Relaxed structures: V(110) on HfO2(001) (baddeleyite structure)

The metal film is strained to fit the substrate, and the learned potential PET-MAD placed it. DFT then relaxed the substrate's upper half and the film's two nearest planes, with the rest of the film rigid.

The interface (24 Hf, 48 O and 48 V atoms), relaxed in r2SCAN+rVV10:
120
Lattice="0 5.1839 0 -15.2769 0 0 0 0 28.7228" pbc="T T F"
O -13.789 1.514 5.5
O -8.697 1.514 5.5
O -3.605 1.514 5.5
O -11.482 4.166 5.854
O -6.39 4.166 5.854
O -1.298 4.166 5.854
Hf -15.009 0.239 6.414
Hf -9.917 0.239 6.414
Hf -4.824 0.239 6.414
Hf -12.654 2.763 6.657
Hf -7.562 2.763 6.657
Hf -2.47 2.763 6.657
O -11.149 1.546 7.155
O -6.056 1.546 7.155
O -0.964 1.546 7.155
O -14.238 3.871 7.583
O -9.146 3.871 7.583
O -4.054 3.871 7.583
O -13.869 1.202 8.057
O -8.776 1.202 8.057
O -3.684 1.202 8.057
O -11.921 3.508 8.587
O -6.828 3.508 8.587
O -1.736 3.508 8.587
Hf -10.248 2.372 8.974
Hf -5.155 2.372 8.974
Hf -0.063 2.372 8.974
Hf -13.104 4.947 9.362
Hf -8.012 4.947 9.362
Hf -2.92 4.947 9.362
O -11.449 0.927 9.732
O -6.357 0.927 9.732
O -1.264 0.927 9.732
O -14.69 3.844 10.377
O -9.597 3.844 10.377
O -4.505 3.844 10.377
O -14.192 1.331 10.648
O -4.036 1.319 10.63
O -9.141 1.322 10.676
O -12.328 4.228 11.219
O -7.25 4.263 11.231
O -2.173 4.276 11.26
Hf -5.598 0.239 11.604
Hf -0.485 0.216 11.589
Hf -10.717 0.257 11.637
Hf -13.546 2.809 12.032
Hf -8.454 2.826 12.012
Hf -3.364 2.791 11.977
O -1.681 1.672 12.274
O -6.803 1.657 12.378
O -11.93 1.619 12.542
O -4.902 3.95 12.942
O -15.12 3.903 12.976
O -9.974 3.998 12.976
O -14.62 1.285 13.267
O -4.42 1.31 13.267
O -9.555 1.418 13.335
O -7.599 3.579 13.844
O -12.666 3.737 13.807
O -2.63 3.364 13.896
Hf -0.941 2.328 14.2
Hf -5.936 2.502 14.243
Hf -11.072 2.633 14.319
Hf -3.639 5.007 14.47
Hf -8.657 5.16 14.481
Hf -14.021 4.97 14.58
O -1.778 0.57 14.771
O -6.903 0.872 14.944
O -12.638 1.265 15.432
O -15.184 3.397 15.629
O -10.314 4.475 15.562
O -5.065 3.868 15.657
V -1.846 0.73 16.719
V -7.098 1.359 16.793
V -11.957 4.939 16.839
V -14.415 1.583 16.871
V -9.528 0.682 17.031
V -11.978 2.3 17.041
V -4.241 2.417 16.954
V -9.519 3.207 16.962
V -6.781 3.864 16.976
V -1.628 3.243 17.064
V -4.299 5.082 17.102
V -14.404 4.255 17.188
V -5.633 3.158 18.946
V -13.21 0.632 18.963
V -5.641 0.587 18.963
V -10.667 1.46 18.997
V -3.052 1.503 18.963
V -8.177 2.315 18.962
V -0.502 2.342 18.969
V -13.202 3.221 19.029
V -10.695 4.041 18.977
V -3.042 4.086 18.981
V -8.153 4.901 18.969
V -0.527 4.97 18.992
V -9.423 0.595 20.995
V -1.785 0.595 20.995
V -14.516 1.459 20.995
V -6.877 1.459 20.995
V -11.97 2.323 20.995
V -4.331 2.323 20.995
V -9.423 3.187 20.995
V -1.785 3.187 20.995
V -14.516 4.051 20.995
V -6.877 4.051 20.995
V -11.97 4.915 20.995
V -4.331 4.915 20.995
V -13.243 0.595 23.099
V -5.604 0.595 23.099
V -10.696 1.459 23.099
V -3.058 1.459 23.099
V -8.15 2.323 23.099
V -0.512 2.323 23.099
V -13.243 3.187 23.099
V -5.604 3.187 23.099
V -10.696 4.051 23.099
V -3.058 4.051 23.099
V -8.15 4.915 23.099
V -0.512 4.915 23.099

The substrate's slab alone (24 Hf and 48 O atoms), relaxed in r2SCAN+rVV10:
72
Lattice="0 5.1839 0 -15.2769 0 0 0 0 28.7228" pbc="T T F"
O -13.789 1.514 5.5
O -8.697 1.514 5.5
O -3.605 1.514 5.5
O -11.482 4.166 5.854
O -6.39 4.166 5.854
O -1.298 4.166 5.854
Hf -15.009 0.239 6.414
Hf -9.917 0.239 6.414
Hf -4.824 0.239 6.414
Hf -12.654 2.763 6.657
Hf -7.562 2.763 6.657
Hf -2.47 2.763 6.657
O -11.149 1.546 7.155
O -6.056 1.546 7.155
O -0.964 1.546 7.155
O -14.238 3.871 7.583
O -9.146 3.871 7.583
O -4.054 3.871 7.583
O -13.869 1.202 8.057
O -8.776 1.202 8.057
O -3.684 1.202 8.057
O -11.921 3.508 8.587
O -6.828 3.508 8.587
O -1.736 3.508 8.587
Hf -10.248 2.372 8.974
Hf -5.155 2.372 8.974
Hf -0.063 2.372 8.974
Hf -13.104 4.947 9.362
Hf -8.012 4.947 9.362
Hf -2.92 4.947 9.362
O -11.449 0.927 9.732
O -6.357 0.927 9.732
O -1.264 0.927 9.732
O -14.69 3.844 10.377
O -9.597 3.844 10.377
O -4.505 3.844 10.377
O -14.221 1.32 10.68
O -9.128 1.32 10.68
O -4.036 1.32 10.68
O -12.332 4.243 11.218
O -7.24 4.243 11.218
O -2.148 4.243 11.218
Hf -10.695 0.235 11.625
Hf -5.603 0.235 11.625
Hf -0.511 0.235 11.625
Hf -13.542 2.82 12.008
Hf -8.45 2.82 12.008
Hf -3.358 2.82 12.008
O -11.88 1.668 12.402
O -6.787 1.668 12.402
O -1.695 1.668 12.402
O -15.01 3.987 12.916
O -9.918 3.987 12.916
O -4.825 3.987 12.916
O -14.655 1.32 13.426
O -9.562 1.32 13.426
O -4.47 1.32 13.426
O -12.634 3.656 13.817
O -7.542 3.656 13.817
O -2.449 3.656 13.817
Hf -11.142 2.424 14.332
Hf -6.05 2.424 14.332
Hf -0.957 2.424 14.332
Hf -13.873 4.953 14.572
Hf -8.781 4.953 14.572
Hf -3.688 4.953 14.572
O -12.315 1.029 15.141
O -7.223 1.029 15.141
O -2.131 1.029 15.141
O -15.095 3.678 15.48
O -10.003 3.678 15.48
O -4.911 3.678 15.48

The strained film alone (48 V atoms), relaxed in r2SCAN+rVV10:
48
Lattice="0 5.1839 0 -15.2769 0 0 0 0 28.7228" pbc="T T F"
V -9.68 0.598 17.995
V -2.042 0.598 17.995
V -14.773 1.462 17.995
V -7.134 1.462 17.995
V -12.226 2.326 17.995
V -4.588 2.326 17.995
V -9.68 3.19 17.995
V -2.042 3.19 17.995
V -14.773 4.054 17.995
V -7.134 4.054 17.995
V -12.226 4.918 17.995
V -4.588 4.918 17.995
V -13.5 0.598 19.886
V -5.862 0.598 19.886
V -10.954 1.462 19.886
V -3.315 1.462 19.886
V -8.408 2.326 19.886
V -0.769 2.326 19.886
V -13.5 3.19 19.886
V -5.862 3.19 19.886
V -10.954 4.054 19.886
V -3.315 4.054 19.886
V -8.408 4.918 19.886
V -0.769 4.918 19.886
V -9.681 0.598 21.906
V -2.042 0.598 21.906
V -14.773 1.462 21.906
V -7.134 1.462 21.906
V -12.227 2.326 21.906
V -4.588 2.326 21.906
V -9.681 3.19 21.906
V -2.042 3.19 21.906
V -14.773 4.054 21.906
V -7.134 4.054 21.906
V -12.227 4.918 21.906
V -4.588 4.918 21.906
V -13.5 0.598 24.01
V -5.861 0.598 24.01
V -10.954 1.462 24.01
V -3.315 1.462 24.01
V -8.408 2.326 24.01
V -0.769 2.326 24.01
V -13.5 3.19 24.01
V -5.861 3.19 24.01
V -10.954 4.054 24.01
V -3.315 4.054 24.01
V -8.408 4.918 24.01
V -0.769 4.918 24.01
